Relaxed structures: I-42m Cu2ZnGeSe4(101) on P-3m1 HfSe2(0001)

3 cells of Cu2ZnGeSe4(101) on 8 of HfSe2(0001), with [11-1] along [1-100]; the film is strained by −1.4% and −4.6% in the plane and +2.8% along its normal. The learned potential PET-MAD placed the film on the substrate, for up to three pairs of terminations. DFT then relaxed up to 6 Å on each side of the interface, with the rest of the substrate held and the rest of the film rigid, and the same atoms of each slab alone.

The interface (30 Cu, 15 Ge, 32 Hf, 124 Se and 15 Zn atoms), relaxed in r2SCAN+rVV10:
216
Lattice="0 6.5034 0 -15.0191 0 0 0 0 64" pbc="T T F"
Se -13.144 1.083 7.271
Se -9.389 1.083 7.271
Se -5.635 1.083 7.271
Se -1.88 1.083 7.271
Se -11.267 4.334 7.271
Se -7.512 4.334 7.271
Se -3.757 4.334 7.271
Se -0.003 4.334 7.271
Hf -13.146 3.245 8.825
Hf -9.391 3.245 8.825
Hf -5.636 3.245 8.825
Hf -1.881 3.245 8.825
Hf -11.268 6.497 8.825
Hf -7.514 6.497 8.825
Hf -3.759 6.497 8.825
Hf -0.004 6.497 8.825
Se -11.266 2.17 10.376
Se -7.511 2.17 10.376
Se -3.756 2.17 10.376
Se -0.002 2.17 10.376
Se -13.143 5.422 10.376
Se -9.389 5.422 10.376
Se -5.634 5.422 10.376
Se -1.879 5.422 10.376
Se -13.142 1.084 13.482
Se -9.387 1.084 13.482
Se -5.632 1.084 13.482
Se -1.877 1.084 13.482
Se -11.264 4.336 13.482
Se -7.51 4.336 13.482
Se -3.755 4.336 13.482
Se 0 4.336 13.482
Hf -11.264 0 15.037
Hf -7.51 0 15.037
Hf -3.755 0 15.037
Hf 0 0 15.037
Hf -13.142 3.252 15.037
Hf -9.387 3.252 15.037
Hf -5.632 3.252 15.037
Hf -1.877 3.252 15.037
Se -11.264 2.168 16.593
Se -7.51 2.168 16.593
Se -3.755 2.168 16.593
Se 0 2.168 16.593
Se -13.142 5.419 16.593
Se -9.387 5.419 16.593
Se -5.632 5.419 16.593
Se -1.877 5.419 16.593
Se -13.142 1.084 19.673
Se -9.387 1.084 19.673
Se -5.632 1.084 19.673
Se -1.877 1.084 19.673
Se -11.264 4.336 19.673
Se -7.51 4.336 19.673
Se -3.755 4.336 19.673
Se 0 4.336 19.673
Hf -11.264 0 21.228
Hf -7.51 0 21.228
Hf -3.755 0 21.228
Hf 0 0 21.228
Hf -13.142 3.252 21.228
Hf -9.387 3.252 21.228
Hf -5.632 3.252 21.228
Hf -1.877 3.252 21.228
Se -11.264 2.168 22.783
Se -7.51 2.168 22.783
Se -3.755 2.168 22.783
Se 0 2.168 22.783
Se -13.142 5.419 22.783
Se -9.387 5.419 22.783
Se -5.632 5.419 22.783
Se -1.877 5.419 22.783
Se -13.151 1.087 25.877
Se -9.389 1.099 25.879
Se -5.631 1.093 25.881
Se -1.878 1.095 25.89
Se -11.261 4.344 25.872
Se -7.513 4.35 25.881
Se -3.751 4.345 25.888
Se -0.015 4.343 25.885
Hf -11.265 0.008 27.432
Hf -7.517 0.017 27.435
Hf -3.755 0.009 27.444
Hf -0.005 0.005 27.443
Hf -13.146 3.259 27.421
Hf -9.391 3.267 27.44
Hf -5.633 3.262 27.431
Hf -1.883 3.258 27.459
Se -15.016 2.175 29.008
Se -11.277 2.179 28.985
Se -7.505 2.185 28.993
Se -3.763 2.173 29.001
Se -13.133 5.418 28.977
Se -9.392 5.434 29.005
Se -5.645 5.436 28.991
Se -1.881 5.431 29.016
Se -9.556 2.032 31.99
Se -4.511 4.252 31.983
Se -14.574 6.449 32.035
Se -3.307 0.605 32.929
Se -13.307 2.797 32.918
Se -8.283 4.928 32.937
Ge -8.101 0.736 33.093
Ge -3.106 2.917 33.11
Ge -13.121 5.111 33.094
Cu -6.201 4.024 33.634
Cu -11.247 1.886 33.656
Cu -1.25 6.21 33.677
Se -6.577 1.821 34.494
Se -1.567 3.992 34.503
Se -11.583 6.173 34.497
Zn -4.542 0.525 35.061
Zn -14.544 2.703 35.051
Zn -9.546 4.873 35.055
Se -0.191 0.477 35.719
Se -10.203 2.645 35.715
Se -5.199 4.8 35.715
Cu -8.107 1.702 36.3
Cu -3.101 3.864 36.303
Cu -13.113 6.035 36.3
Se -3.623 1.673 37.037
Se -13.633 3.845 37.036
Se -8.627 6.015 37.037
Ge -1.605 0.565 37.636
Ge -11.618 2.733 37.636
Ge -6.612 4.9 37.636
Se -12.113 0.5 38.23
Se -7.106 2.668 38.23
Se -2.1 4.836 38.23
Cu -5.078 1.685 38.913
Cu -0.072 3.853 38.913
Cu -10.084 6.02 38.913
Se -0.668 1.667 39.547
Se -10.681 3.835 39.547
Se -5.675 6.003 39.547
Zn -13.605 0.571 40.183
Zn -8.598 2.739 40.183
Zn -3.592 4.907 40.183
Se -9.144 0.478 40.857
Se -4.137 2.646 40.857
Se -14.15 4.813 40.857
Cu -2.079 1.669 41.446
Cu -12.091 3.837 41.446
Cu -7.085 6.005 41.446
Se -12.642 1.668 42.164
Se -7.636 3.836 42.164
Se -2.63 6.004 42.164
Ge -10.618 0.569 42.752
Ge -5.612 2.737 42.752
Ge -0.606 4.904 42.752
Se -6.107 0.504 43.346
Se -1.1 2.672 43.346
Se -11.113 4.84 43.346
Cu -14.091 1.689 44.029
Cu -9.085 3.857 44.029
Cu -4.079 6.024 44.029
Se -9.682 1.672 44.663
Se -4.675 3.839 44.663
Se -14.688 6.007 44.663
Zn -7.599 0.576 45.299
Zn -2.593 2.743 45.299
Zn -12.605 4.911 45.299
Se -3.138 0.482 45.973
Se -13.151 2.65 45.973
Se -8.144 4.817 45.973
Cu -11.092 1.673 46.562
Cu -6.086 3.841 46.562
Cu -1.079 6.009 46.562
Se -6.637 1.672 47.28
Se -1.63 3.84 47.28
Se -11.643 6.008 47.28
Ge -4.613 0.573 47.868
Ge -14.626 2.741 47.868
Ge -9.619 4.909 47.868
Se -0.101 0.508 48.462
Se -10.114 2.676 48.462
Se -5.107 4.844 48.462
Cu -8.086 1.693 49.145
Cu -3.079 3.861 49.145
Cu -13.092 6.029 49.145
Se -3.676 1.676 49.779
Se -13.689 3.844 49.779
Se -8.682 6.011 49.779
Zn -1.593 0.58 50.415
Zn -11.606 2.748 50.415
Zn -6.6 4.915 50.415
Se -12.151 0.486 51.089
Se -7.145 2.654 51.089
Se -2.139 4.821 51.089
Cu -5.053 1.712 51.726
Cu -0.047 3.879 51.726
Cu -10.06 6.047 51.726
Se -0.643 1.682 52.391
Se -10.656 3.85 52.391
Se -5.65 6.018 52.391
Ge -13.656 0.573 52.949
Ge -8.65 2.741 52.949
Ge -3.644 4.909 52.949
Se -8.986 0.481 53.623
Se -3.979 2.649 53.623
Se -13.992 4.817 53.623
Cu -1.816 1.849 54.499
Cu -11.829 4.017 54.499
Cu -6.822 6.184 54.499
Se -12.566 1.67 54.762
Se -7.56 3.838 54.762
Se -2.554 6.006 54.762
Zn -5.827 2.157 55.17
Zn -0.82 4.325 55.17
Zn -10.833 6.493 55.17
Cu -14.518 1.891 55.861
Cu -9.512 4.059 55.861
Cu -4.505 6.226 55.861
Se -6.398 0.509 56.715
Se -1.392 2.677 56.715
Se -11.405 4.845 56.715

The strained slab of I-42m Cu2ZnGeSe4(101) alone (30 Cu, 15 Ge, 60 Se and 15 Zn atoms), relaxed in r2SCAN+rVV10:
120
Lattice="0 6.5034 0 -15.0191 0 0 0 0 38.4" pbc="T T F"
Se -9.537 2.044 6.809
Se -4.531 4.213 6.803
Se -14.544 6.381 6.808
Se -3.276 0.615 7.872
Se -13.289 2.782 7.872
Se -8.279 4.949 7.873
Ge -8.137 0.761 7.992
Ge -3.135 2.93 7.991
Ge -13.146 5.098 7.992
Cu -11.176 1.885 8.527
Cu -6.163 4.051 8.524
Cu -1.163 6.221 8.526
Se -6.597 1.847 9.38
Se -1.593 4.015 9.378
Se -11.604 6.182 9.379
Zn -4.563 0.548 9.969
Zn -14.577 2.716 9.969
Zn -9.569 4.883 9.968
Se -0.192 0.483 10.62
Se -10.205 2.651 10.62
Se -5.198 4.819 10.62
Cu -8.104 1.713 11.202
Cu -3.097 3.88 11.203
Cu -13.11 6.048 11.202
Se -3.628 1.694 11.941
Se -13.641 3.862 11.941
Se -8.634 6.03 11.941
Ge -1.611 0.578 12.54
Ge -11.624 2.746 12.54
Ge -6.618 4.914 12.54
Se -12.119 0.513 13.135
Se -7.112 2.681 13.135
Se -2.106 4.849 13.135
Cu -5.084 1.698 13.818
Cu -0.078 3.866 13.818
Cu -10.091 6.034 13.818
Se -0.675 1.681 14.452
Se -10.687 3.848 14.452
Se -5.681 6.016 14.452
Zn -13.611 0.585 15.087
Zn -8.604 2.752 15.087
Zn -3.598 4.92 15.087
Se -9.15 0.491 15.761
Se -4.144 2.659 15.761
Se -14.156 4.827 15.761
Cu -2.085 1.682 16.35
Cu -12.098 3.85 16.35
Cu -7.091 6.018 16.35
Se -12.649 1.681 17.069
Se -7.642 3.849 17.069
Se -2.636 6.017 17.069
Ge -10.625 0.582 17.656
Ge -5.618 2.75 17.656
Ge -0.612 4.918 17.656
Se -6.113 0.517 18.251
Se -1.107 2.685 18.251
Se -11.119 4.853 18.251
Cu -14.098 1.702 18.934
Cu -9.091 3.87 18.934
Cu -4.085 6.038 18.934
Se -9.688 1.685 19.568
Se -4.682 3.853 19.568
Se -14.694 6.02 19.568
Zn -7.605 0.589 20.203
Zn -2.599 2.757 20.203
Zn -12.611 4.924 20.203
Se -3.144 0.495 20.877
Se -13.157 2.663 20.877
Se -8.151 4.831 20.877
Cu -11.098 1.686 21.466
Cu -6.092 3.854 21.466
Cu -1.086 6.022 21.466
Se -6.643 1.685 22.184
Se -1.637 3.853 22.184
Se -11.649 6.021 22.184
Ge -4.619 0.586 22.772
Ge -14.632 2.754 22.772
Ge -9.625 4.922 22.772
Se -0.107 0.522 23.367
Se -10.12 2.689 23.367
Se -5.114 4.857 23.367
Cu -8.092 1.706 24.05
Cu -3.086 3.874 24.05
Cu -13.098 6.042 24.05
Se -3.682 1.689 24.684
Se -13.695 3.857 24.684
Se -8.688 6.024 24.684
Zn -1.599 0.593 25.319
Zn -11.612 2.761 25.319
Zn -6.606 4.928 25.319
Se -12.158 0.499 25.993
Se -7.151 2.667 25.993
Se -2.145 4.835 25.993
Cu -5.059 1.725 26.631
Cu -0.053 3.893 26.631
Cu -10.066 6.06 26.631
Se -0.65 1.695 27.295
Se -10.662 3.863 27.295
Se -5.656 6.031 27.295
Ge -13.663 0.586 27.853
Ge -8.656 2.754 27.853
Ge -3.65 4.922 27.853
Se -8.992 0.494 28.528
Se -3.986 2.662 28.528
Se -13.998 4.83 28.528
Cu -1.822 1.862 29.404
Cu -11.835 4.03 29.404
Cu -6.829 6.198 29.404
Se -12.573 1.684 29.667
Se -7.566 3.851 29.667
Se -2.56 6.019 29.667
Zn -10.839 0.002 30.075
Zn -5.833 2.17 30.075
Zn -0.826 4.338 30.075
Cu -14.524 1.904 30.765
Cu -9.518 4.072 30.765
Cu -4.511 6.24 30.765
Se -6.405 0.523 31.619
Se -1.398 2.69 31.619
Se -11.411 4.858 31.619

The interface (30 Cu, 15 Ge, 32 Hf, 124 Se and 15 Zn atoms), relaxed in r2SCAN+rVV10:
216
Lattice="0 6.5034 0 -15.0191 0 0 0 0 64" pbc="T T F"
Se -13.144 1.083 7.446
Se -9.389 1.083 7.446
Se -5.635 1.083 7.446
Se -1.88 1.083 7.446
Se -11.267 4.334 7.446
Se -7.512 4.334 7.446
Se -3.757 4.334 7.446
Se -0.003 4.334 7.446
Hf -13.146 3.245 9.001
Hf -9.391 3.245 9.001
Hf -5.636 3.245 9.001
Hf -1.881 3.245 9.001
Hf -11.268 6.497 9.001
Hf -7.514 6.497 9.001
Hf -3.759 6.497 9.001
Hf -0.004 6.497 9.001
Se -11.266 2.17 10.552
Se -7.511 2.17 10.552
Se -3.756 2.17 10.552
Se -0.002 2.17 10.552
Se -13.143 5.422 10.552
Se -9.389 5.422 10.552
Se -5.634 5.422 10.552
Se -1.879 5.422 10.552
Se -13.142 1.084 13.658
Se -9.387 1.084 13.658
Se -5.632 1.084 13.658
Se -1.877 1.084 13.658
Se -11.264 4.336 13.658
Se -7.51 4.336 13.658
Se -3.755 4.336 13.658
Se 0 4.336 13.658
Hf -11.264 0 15.213
Hf -7.51 0 15.213
Hf -3.755 0 15.213
Hf 0 0 15.213
Hf -13.142 3.252 15.213
Hf -9.387 3.252 15.213
Hf -5.632 3.252 15.213
Hf -1.877 3.252 15.213
Se -11.264 2.168 16.768
Se -7.51 2.168 16.768
Se -3.755 2.168 16.768
Se 0 2.168 16.768
Se -13.142 5.419 16.768
Se -9.387 5.419 16.768
Se -5.632 5.419 16.768
Se -1.877 5.419 16.768
Se -13.142 1.084 19.848
Se -9.387 1.084 19.848
Se -5.632 1.084 19.848
Se -1.877 1.084 19.848
Se -11.264 4.336 19.848
Se -7.51 4.336 19.848
Se -3.755 4.336 19.848
Se 0 4.336 19.848
Hf -11.264 0 21.403
Hf -7.51 0 21.403
Hf -3.755 0 21.403
Hf 0 0 21.403
Hf -13.142 3.252 21.403
Hf -9.387 3.252 21.403
Hf -5.632 3.252 21.403
Hf -1.877 3.252 21.403
Se -11.264 2.168 22.958
Se -7.51 2.168 22.958
Se -3.755 2.168 22.958
Se 0 2.168 22.958
Se -13.142 5.419 22.958
Se -9.387 5.419 22.958
Se -5.632 5.419 22.958
Se -1.877 5.419 22.958
Se -9.435 1.06 25.996
Se -5.632 1.08 26.041
Se -1.925 1.067 26.046
Se -11.351 4.327 26.045
Se -7.518 4.304 26.003
Se -13.182 1.082 26.074
Se -3.788 4.309 26.052
Se -0.005 4.343 26.076
Hf -9.42 3.232 27.537
Hf -7.543 6.484 27.535
Hf -0.054 0.016 27.618
Hf -13.171 3.232 27.644
Hf -5.673 3.238 27.61
Hf -1.904 3.247 27.583
Hf -11.283 6.498 27.595
Hf -3.789 6.472 27.612
Se -7.553 2.146 29.115
Se -0.072 2.167 29.137
Se -9.41 5.378 29.076
Se -5.698 5.413 29.141
Se -3.769 2.138 29.223
Se -11.263 2.155 29.157
Se -1.908 5.407 29.162
Se -13.16 5.446 29.266
Cu -13.072 6.447 31.499
Cu -3.276 2.416 31.68
Se -8.89 0.504 31.851
Se -13.63 2.155 31.928
Se -3.832 4.629 31.926
Cu -8.158 5.024 32.53
Zn -7.094 1.02 33.225
Zn -12.03 3.06 33.313
Zn -2.095 5.341 33.272
Se -2.133 1.268 33.395
Se -12.088 5.476 33.442
Se -7.009 3.429 33.612
Cu -14.948 2.137 33.858
Cu -9.914 6.46 33.913
Cu -4.818 4.404 34.019
Se -5.56 0.045 34.818
Se -0.517 4.298 34.764
Se -10.531 2.092 34.903
Ge -3.558 1.261 35.365
Ge -8.586 3.381 35.425
Ge -13.571 5.549 35.353
Se -14.119 1.267 35.94
Se -4.027 3.472 36.024
Se -9.09 5.609 35.98
Cu -1.962 4.458 36.627
Cu -7.048 0.09 36.654
Cu -12.095 2.249 36.669
Se -2.615 0.124 37.293
Se -7.622 2.292 37.293
Se -12.628 4.46 37.293
Zn -0.532 1.22 37.929
Zn -5.539 3.388 37.929
Zn -10.545 5.556 37.929
Se -11.091 1.314 38.603
Se -1.078 3.482 38.603
Se -6.084 5.649 38.603
Cu -4.026 0.122 39.191
Cu -9.032 2.29 39.191
Cu -14.038 4.458 39.191
Se -14.589 0.123 39.91
Se -4.577 2.291 39.91
Se -9.583 4.459 39.91
Ge -12.565 1.223 40.498
Ge -2.553 3.39 40.498
Ge -7.559 5.558 40.498
Se -8.054 1.287 41.092
Se -13.06 3.455 41.092
Se -3.047 5.623 41.092
Cu -1.019 0.103 41.775
Cu -6.026 2.271 41.775
Cu -11.032 4.438 41.775
Se -11.629 0.12 42.409
Se -1.616 2.288 42.409
Se -6.622 4.455 42.409
Zn -9.546 1.216 43.045
Zn -14.552 3.384 43.045
Zn -4.539 5.551 43.045
Se -5.085 1.31 43.719
Se -10.091 3.478 43.719
Se -0.078 5.645 43.719
Cu -13.039 0.118 44.307
Cu -3.026 2.286 44.307
Cu -8.033 4.454 44.307
Se -8.584 0.119 45.026
Se -13.59 2.287 45.026
Se -3.577 4.455 45.026
Ge -6.56 1.218 45.614
Ge -11.566 3.386 45.614
Ge -1.553 5.554 45.614
Se -2.048 1.283 46.208
Se -7.054 3.451 46.208
Se -12.061 5.619 46.208
Cu -10.033 0.099 46.891
Cu -0.02 2.266 46.891
Cu -5.026 4.434 46.891
Se -5.623 0.116 47.525
Se -10.629 2.284 47.525
Se -0.616 4.451 47.525
Zn -3.54 1.212 48.161
Zn -8.546 3.38 48.161
Zn -13.553 5.547 48.161
Se -14.098 1.306 48.835
Se -4.085 3.474 48.835
Se -9.092 5.641 48.835
Cu -7.033 0.114 49.423
Cu -12.04 2.282 49.423
Cu -2.027 4.45 49.423
Se -2.578 0.115 50.142
Se -7.584 2.283 50.142
Se -12.591 4.451 50.142
Ge -0.554 1.214 50.73
Ge -5.56 3.382 50.73
Ge -10.567 5.55 50.73
Se -11.053 1.281 51.338
Se -1.04 3.448 51.338
Se -6.046 5.616 51.338
Cu -4.01 0.119 52.02
Cu -9.017 2.287 52.02
Cu -14.023 4.454 52.02
Se -14.678 0.137 52.659
Se -4.665 2.305 52.659
Se -9.671 4.473 52.659
Zn -12.571 1.154 53.305
Zn -2.558 3.322 53.305
Zn -7.564 5.49 53.305
Se -7.937 1.345 53.92
Se -12.943 3.513 53.92
Se -2.93 5.681 53.92
Cu -0.891 0.185 54.745
Cu -5.898 2.353 54.745
Cu -10.904 4.521 54.745
Ge -9.804 1.715 55.307
Ge -14.811 3.883 55.307
Ge -4.798 6.051 55.307
Se -11.614 0.263 55.39
Se -1.602 2.431 55.39
Se -6.608 4.599 55.39
Se -4.686 1.385 56.562
Se -9.693 3.553 56.562
Se -14.699 5.721 56.562

The strained slab of I-42m Cu2ZnGeSe4(101) alone (30 Cu, 15 Ge, 60 Se and 15 Zn atoms), relaxed in r2SCAN+rVV10:
120
Lattice="0 6.5034 0 -15.0191 0 0 0 0 38.4" pbc="T T F"
Se -8.858 0.363 6.733
Se -13.864 2.531 6.733
Se -3.852 4.699 6.733
Cu -13.121 0.639 7.611
Cu -3.108 2.807 7.611
Cu -8.114 4.974 7.611
Zn -7.189 0.971 8.259
Zn -12.195 3.139 8.259
Zn -2.183 5.306 8.259
Se -1.991 1.204 8.714
Se -6.998 3.372 8.714
Se -12.004 5.54 8.714
Cu -9.733 0.062 8.945
Cu -14.74 2.229 8.945
Cu -4.727 4.397 8.945
Se -5.553 0.012 9.847
Se -10.56 2.18 9.847
Se -0.547 4.347 9.847
Ge -3.587 1.242 10.508
Ge -8.593 3.409 10.508
Ge -13.6 5.577 10.508
Se -14.086 1.311 11.071
Se -4.073 3.479 11.071
Se -9.079 5.647 11.071
Cu -7.007 0.097 11.718
Cu -12.013 2.265 11.718
Cu -2.001 4.433 11.718
Se -2.639 0.115 12.39
Se -7.646 2.283 12.39
Se -12.652 4.45 12.39
Zn -0.556 1.211 13.025
Zn -5.563 3.379 13.025
Zn -10.569 5.546 13.025
Se -11.115 1.305 13.699
Se -1.102 3.472 13.699
Se -6.108 5.64 13.699
Cu -4.05 0.113 14.288
Cu -9.056 2.281 14.288
Cu -14.062 4.449 14.288
Se -14.613 0.114 15.006
Se -4.601 2.282 15.006
Se -9.607 4.45 15.006
Ge -12.589 1.213 15.594
Ge -2.577 3.381 15.594
Ge -7.583 5.549 15.594
Se -8.078 1.278 16.189
Se -13.084 3.446 16.189
Se -3.071 5.614 16.189
Cu -1.043 0.093 16.872
Cu -6.05 2.261 16.872
Cu -11.056 4.429 16.872
Se -11.653 0.111 17.506
Se -1.64 2.279 17.506
Se -6.646 4.446 17.506
Zn -9.57 1.207 18.141
Zn -14.576 3.374 18.141
Zn -4.564 5.542 18.141
Se -5.109 1.3 18.815
Se -10.115 3.468 18.815
Se -0.102 5.636 18.815
Cu -13.063 0.109 19.404
Cu -3.05 2.277 19.404
Cu -8.057 4.445 19.404
Se -8.608 0.11 20.122
Se -13.614 2.278 20.122
Se -3.601 4.446 20.122
Ge -6.584 1.209 20.71
Ge -11.59 3.377 20.71
Ge -1.577 5.545 20.71
Se -2.072 1.274 21.305
Se -7.078 3.442 21.305
Se -12.085 5.609 21.305
Cu -10.057 0.089 21.988
Cu -0.044 2.257 21.988
Cu -5.05 4.425 21.988
Se -5.647 0.107 22.622
Se -10.653 2.274 22.622
Se -0.641 4.442 22.622
Zn -3.564 1.203 23.257
Zn -8.57 3.37 23.257
Zn -13.577 5.538 23.257
Se -14.122 1.296 23.931
Se -4.109 3.464 23.931
Se -9.116 5.632 23.931
Cu -7.057 0.105 24.52
Cu -12.064 2.273 24.52
Cu -2.051 4.441 24.52
Se -2.602 0.106 25.238
Se -7.608 2.274 25.238
Se -12.615 4.442 25.238
Ge -0.578 1.205 25.826
Ge -5.584 3.373 25.826
Ge -10.591 5.541 25.826
Se -11.077 1.271 26.434
Se -1.064 3.439 26.434
Se -6.07 5.607 26.434
Cu -4.034 0.11 27.117
Cu -9.041 2.277 27.117
Cu -14.047 4.445 27.117
Se -14.702 0.128 27.755
Se -4.689 2.296 27.755
Se -9.695 4.464 27.755
Zn -12.595 1.145 28.401
Zn -2.582 3.313 28.401
Zn -7.588 5.48 28.401
Se -7.961 1.336 29.016
Se -12.967 3.504 29.016
Se -2.955 5.672 29.016
Cu -0.915 0.176 29.841
Cu -5.922 2.344 29.841
Cu -10.928 4.512 29.841
Ge -9.828 1.706 30.403
Ge -14.835 3.874 30.403
Ge -4.822 6.042 30.403
Se -11.638 0.254 30.487
Se -1.626 2.421 30.487
Se -6.632 4.589 30.487
Se -4.711 1.376 31.658
Se -9.717 3.544 31.658
Se -14.723 5.712 31.658
